Relaxed structures: Sr2ZnO2I2

In Sr2ZnO2I2, every Zn atom was replaced by Mg, Ca or Cd. Each began in the structure of Sr2ZnO2I2, and the atoms and the lattice relaxed within its symmetry.

Sr2ZnO2I2 (C2/m), relaxed in PBEsol (VASP):
{"group": "C2/m", "cell": {"a": 11.69, "b": 4.127, "c": 8.293, "beta": 122.77}, "sites": [["I", "4i", 0.0738, 0.5, 0.3501], ["O", "4i", 0.1746, 0, 0.0613], ["Sr", "4i", 0.2025, 0, 0.7878], ["Zn", "2a", 0, 0, 0]]}

Sr2ZnO2I2 (C2/m), relaxed in LDA (SIESTA):
{"group": "C2/m", "cell": {"a": 11.643, "b": 4.066, "c": 8.086, "beta": 123.2}, "sites": [["I", "4i", 0.0739, 0.5, 0.3486], ["O", "4i", 0.1754, 0, 0.0625], ["Sr", "4i", 0.2011, 0, 0.7844], ["Zn", "2a", 0, 0, 0]]}

Sr2MgO2I2 (C2/m), relaxed in r2SCAN (VASP):
{"group": "C2/m", "cell": {"a": 12.164, "b": 4.145, "c": 8.244, "beta": 122.39}, "sites": [["I", "4i", 0.0693, 0.5, 0.3361], ["Mg", "2a", 0, 0, 0], ["O", "4i", 0.1753, 0, 0.0636], ["Sr", "4i", 0.2053, 0, 0.7939]]}

Sr2CaO2I2 (C2/m), relaxed in r2SCAN (VASP):
{"group": "C2/m", "cell": {"a": 13.128, "b": 4.169, "c": 8.277, "beta": 123.17}, "sites": [["Ca", "2a", 0, 0, 0], ["I", "4i", 0.073, 0.5, 0.344], ["O", "4i", 0.1883, 0, 0.0701], ["Sr", "4i", 0.2039, 0, 0.794]]}

Sr2CdO2I2 (C2/m), relaxed in PBEsol (VASP) (doubtful):
{"group": "C2/m", "cell": {"a": 12.318, "b": 4.134, "c": 8.275, "beta": 123.05}, "sites": [["Cd", "2a", 0, 0, 0], ["I", "4i", 0.0748, 0.5, 0.3512], ["O", "4i", 0.1878, 0, 0.069], ["Sr", "4i", 0.2, 0, 0.7865]]}

Sr2CdO2I2 (C2/m), relaxed in r2SCAN (VASP):
{"group": "C2/m", "cell": {"a": 12.436, "b": 4.189, "c": 8.4, "beta": 122.91}, "sites": [["Cd", "2a", 0, 0, 0], ["I", "4i", 0.0735, 0.5, 0.3485], ["O", "4i", 0.1869, 0, 0.0683], ["Sr", "4i", 0.2017, 0, 0.7898]]}

Sr2CdO2I2 (C2/m), relaxed in LDA (SIESTA):
{"group": "C2/m", "cell": {"a": 12.176, "b": 4.079, "c": 8.14, "beta": 123.36}, "sites": [["Cd", "2a", 0, 0, 0], ["I", "4i", 0.0763, 0.5, 0.353], ["O", "4i", 0.1883, 0, 0.0694], ["Sr", "4i", 0.1983, 0, 0.7835]]}

Sr2CdO2I2 (C2/m), held on the lattice of Sr2ZnO2I2, relaxed in PBEsol (VASP):
{"group": "C2/m", "cell": {"a": 11.69, "b": 4.127, "c": 8.293, "beta": 122.77}, "sites": [["Cd", "2a", 0, 0, 0], ["I", "4i", 0.0786, 0.5, 0.3534], ["O", "4i", 0.1958, 0, 0.0756], ["Sr", "4i", 0.1938, 0, 0.7832]]}

Sr2CdO2I2 (C2/m), held on the lattice of Sr2ZnO2I2, relaxed in r2SCAN (VASP):
{"group": "C2/m", "cell": {"a": 11.76, "b": 4.191, "c": 8.455, "beta": 122.49}, "sites": [["Cd", "2a", 0, 0, 0], ["I", "4i", 0.0767, 0.5, 0.3495], ["O", "4i", 0.1953, 0, 0.075], ["Sr", "4i", 0.1957, 0, 0.7875]]}
